Relaxed structures: Fm-3m Ir(100) on Pm-3m PdCu3(100)

2 cells of Ir(100) on 1 of PdCu3(100), with [010] along [010]; the film is strained by −4.4% and −4.4% in the plane and +3.2% along its normal. The learned potential PET-MAD placed the film on the substrate, for up to three pairs of terminations. DFT then relaxed up to 6 Å on each side of the interface, with the rest of the substrate held and the rest of the film rigid, and the same atoms of each slab alone.

The interface (Cu12Ir14Pd4), relaxed in r2SCAN+rVV10:
30
Lattice="3.6652 0 0 0 3.6652 0 0 0 40.32" pbc="T T F"
Pd 3.663 3.664 6.972
Cu 1.832 1.83 7.134
Cu 0.002 1.832 8.814
Cu 1.831 3.663 8.814
Cu 1.831 1.832 10.641
Pd 0 3.665 10.636
Cu 1.833 0 12.442
Cu 0 1.833 12.442
Pd 0 0 14.274
Cu 1.833 1.833 14.274
Cu 1.833 0 16.098
Cu 0 1.833 16.098
Pd 0 0 17.906
Cu 1.833 1.833 17.907
Cu 1.833 0 19.742
Cu 0 1.833 19.742
Ir 0 0.001 21.644
Ir 1.833 1.833 21.664
Ir 1.833 0 23.584
Ir 0 1.833 23.584
Ir 0 0 25.594
Ir 1.833 1.833 25.6
Ir 1.833 0.001 27.587
Ir 0 1.833 27.587
Ir 1.833 1.832 29.571
Ir 0.001 3.665 29.571
Ir 0.002 1.832 31.548
Ir 1.835 3.664 31.548
Ir 1.837 1.832 33.47
Ir 0.004 3.664 33.47

The strained slab of Fm-3m Ir(100) alone (Ir14), relaxed in r2SCAN+rVV10:
14
Lattice="3.6652 0 0 0 3.6652 0 0 0 25.6" pbc="T T F"
Ir 3.665 0.002 6.879
Ir 1.832 1.834 6.879
Ir 1.832 0.002 8.795
Ir 3.665 1.834 8.795
Ir 3.665 0.001 10.82
Ir 1.832 1.834 10.82
Ir 1.832 0.001 12.796
Ir 0 1.834 12.796
Ir 0 0.001 14.781
Ir 1.833 1.833 14.781
Ir 1.834 0 16.758
Ir 0.002 1.833 16.758
Ir 0.004 0 18.679
Ir 1.836 1.832 18.679

The interface (Cu12Ir14Pd4), relaxed in r2SCAN+rVV10:
30
Lattice="3.6652 0 0 0 3.6652 0 0 0 40.32" pbc="T T F"
Cu 3.66 1.832 6.95
Cu 1.829 3.662 6.95
Cu 1.828 1.832 8.724
Pd 3.662 3.664 8.716
Cu 3.656 1.832 10.544
Cu 1.83 3.663 10.544
Pd 0 0 12.349
Cu 1.833 1.833 12.349
Cu 1.833 0 14.181
Cu 0 1.833 14.181
Pd 0 0 16
Cu 1.833 1.833 15.999
Cu 1.833 0.001 17.808
Cu 0 1.833 17.808
Pd 0.001 0.001 19.618
Cu 1.833 1.833 19.662
Ir 1.833 0.001 21.672
Ir 0.001 1.834 21.672
Ir 0.001 0.001 23.593
Ir 1.833 1.834 23.595
Ir 1.833 0.001 25.609
Ir 0.001 1.834 25.609
Ir 0.001 0.001 27.593
Ir 1.833 1.834 27.593
Ir 1.833 0 29.578
Ir 0.001 1.833 29.578
Ir 0.002 0 31.555
Ir 1.835 1.832 31.555
Ir 1.837 0 33.476
Ir 0.004 1.832 33.476
